Relaxed surfaces of CaZnPb (P63mc)

Miller indices refer to the conventional cell with roughly a = 4.7 Å, c = 7.6 Å. A slab's termination, or an adsorbate's site, needn't be the most stable one. Unless it was free, the lattice is the bulk crystal's, which may come from another functional.

A (10-12) slab (10 Ca, 10 Pb and 10 Zn atoms), relaxed in r2SCAN with the first 8 atoms held:
30
Lattice="4.726 0 0 0 11.2315 0 0 0 27.7014" pbc="T T F"
Pb 2.363 7.744 11.784
Zn 2.363 5.25 13.115
Pb 0 0.14 13.653
Ca 2.363 2.282 13.94
Ca 0 7.897 13.94
Zn 2.363 9.872 14.049
Pb 0 4.761 14.587
Zn 0 2.268 15.917
Pb 0 6.239 7.924
Zn 2.363 0.898 8.075
Ca 2.363 8.421 8.241
Ca 0 2.861 8.253
Zn 2.363 5.151 8.858
Pb 0 10.778 8.896
Zn 0 8.23 10.26
Pb 2.363 3.101 10.812
Zn 0 1.59 11.163
Ca 0 5.258 11.163
Ca 2.363 10.838 11.161
Pb 2.363 8.414 16.465
Ca 2.363 5.067 16.626
Ca 0 10.549 16.884
Zn 0 6.965 16.987
Pb 2.363 1.871 17.373
Zn 2.363 10.784 19.004
Zn 2.363 4.128 19.365
Ca 0 2 19.534
Pb 0 5.511 19.485
Ca 2.363 7.778 19.747
Pb 0 10.066 20.315

A (10-12) slab (20 Ca, 20 Pb and 20 Zn atoms), relaxed in r2SCAN with the first 24 atoms held:
60
Lattice="9.452 0 0 0 11.2315 0 0 0 29.032" pbc="T T F"
Pb 2.363 7.744 11.784
Pb 7.089 7.744 11.784
Zn 2.363 5.25 13.115
Zn 7.089 5.25 13.115
Pb 0 0.14 13.653
Pb 4.726 0.14 13.653
Ca 2.363 2.282 13.94
Ca 7.089 2.282 13.94
Ca 0 7.897 13.94
Ca 4.726 7.897 13.94
Zn 2.363 9.872 14.049
Zn 7.089 9.872 14.049
Pb 0 4.761 14.587
Pb 4.726 4.761 14.587
Zn 0 2.268 15.917
Zn 4.726 2.268 15.917
Pb 2.363 8.388 16.455
Pb 7.089 8.388 16.455
Ca 2.363 4.914 16.742
Ca 7.089 4.914 16.742
Ca 0 10.53 16.742
Ca 4.726 10.53 16.742
Zn 0 6.889 16.851
Zn 4.726 6.889 16.851
Pb 0 6.197 7.905
Pb 4.727 6.198 7.91
Zn 2.362 0.702 8.178
Ca 7.089 8.39 8.227
Ca 2.364 8.411 8.255
Ca 0.097 2.807 8.363
Ca 4.628 2.807 8.365
Zn 2.362 5.142 8.865
Zn 7.091 5.12 8.851
Pb 4.794 10.795 8.852
Pb 9.382 10.793 8.852
Zn 0.013 8.293 10.256
Zn 4.713 8.295 10.259
Pb 2.362 3.088 10.843
Pb 7.09 3.082 10.804
Ca 7.087 10.853 11.098
Zn 0.002 1.549 11.172
Zn 4.724 1.552 11.176
Ca 0.001 5.291 11.16
Ca 4.725 5.29 11.158
Ca 2.364 10.806 11.153
Pb 2.339 1.748 17.356
Pb 7.114 1.75 17.362
Zn 2.378 10.625 18.889
Zn 7.074 10.625 18.887
Pb 4.726 5.306 19.391
Pb 0.002 5.393 19.375
Ca 4.722 1.948 19.541
Ca 0.005 1.994 19.547
Zn 2.376 3.959 19.513
Zn 7.078 3.96 19.51
Ca 2.785 7.72 19.594
Ca 6.67 7.72 19.596
Pb 4.728 10.15 20.324
Pb 9.451 10.317 20.52
Zn 0.002 7.744 20.64

A (0001) slab (4 Ca, 4 Pb and 4 Zn atoms), relaxed in r2SCAN with the first 4 atoms held:
12
Lattice="4.726 0 0 -2.363 4.0928 0 0 0 28.9689" pbc="T T F"
Pb 2.363 1.364 12.093
Ca 0 0 13.769
Zn 2.363 1.364 15.2
Pb 0 2.729 15.938
Zn 2.363 1.364 8.074
Pb 0 2.729 8.198
Ca 0 0 9.858
Zn 0 2.729 11.273
Ca 0 0 17.602
Zn 0 2.729 19.038
Pb 2.363 1.364 19.884
Ca 0 0 21.392

A (10-13) slab (10 Ca, 10 Pb and 10 Zn atoms), relaxed in r2SCAN with the first 12 atoms held:
30
Lattice="4.726 0 0 2.363 14.488 0 0 0 25.5204" pbc="T T F"
Pb 4.726 2.92 11.493
Ca 4.726 6.122 11.465
Pb 4.726 9.586 11.855
Zn 2.363 8.038 11.954
Zn 4.726 0.216 12.316
Ca 2.363 11.632 12.551
Ca 2.363 2.653 13.637
Pb 4.726 13.94 13.665
Pb 2.363 6.118 14.027
Zn 4.726 4.57 14.126
Zn 4.726 11.236 14.488
Ca 4.726 8.163 14.723
Pb 2.363 2.269 7.453
Zn 4.726 1.038 8.118
Ca 4.726 4.301 8.13
Zn 4.726 7.913 8.659
Pb 2.363 6.455 9.28
Ca 2.363 9.744 9.251
Pb 2.363 13.086 9.581
Zn 2.363 3.679 10.05
Zn 4.726 11.829 10.21
Ca 2.363 0.63 10.306
Ca 2.363 13.871 15.808
Pb 2.363 10.656 15.876
Zn 2.363 1.353 16.28
Pb 4.726 2.75 16.38
Zn 2.363 7.953 16.834
Ca 2.363 4.875 17.106
Ca 4.726 10.104 17.824
Pb 4.726 6.987 18.035

A (11-20) slab (10 Ca, 10 Pb and 10 Zn atoms), relaxed in r2SCAN:
30
Lattice="7.6903 0 0 0 8.1857 0 0 0 24.472" pbc="T T F"
Pb 6.032 1.442 7.253
Pb 2.187 6.744 7.253
Zn 1.18 1.121 7.527
Zn 5.025 7.065 7.527
Ca 0.068 4.116 7.605
Ca 3.913 4.07 7.605
Pb 2.159 2.726 9.83
Zn 5.465 2.654 9.799
Zn 1.62 5.531 9.799
Pb 6.004 5.46 9.83
Ca 3.784 0.051 9.9
Ca 7.629 8.135 9.9
Zn 1.414 1.352 12.236
Pb 6.035 1.388 12.236
Ca 3.907 4.028 12.236
Ca 0.062 4.157 12.236
Pb 2.19 6.798 12.236
Zn 5.259 6.833 12.236
Ca 3.784 0.051 14.572
Pb 2.159 2.726 14.642
Pb 6.004 5.46 14.642
Ca 7.629 8.135 14.572
Zn 5.465 2.654 14.673
Zn 1.62 5.531 14.673
Zn 1.18 1.121 16.945
Ca 0.068 4.116 16.867
Ca 3.913 4.07 16.867
Zn 5.025 7.065 16.945
Pb 6.032 1.442 17.219
Pb 2.187 6.744 17.219
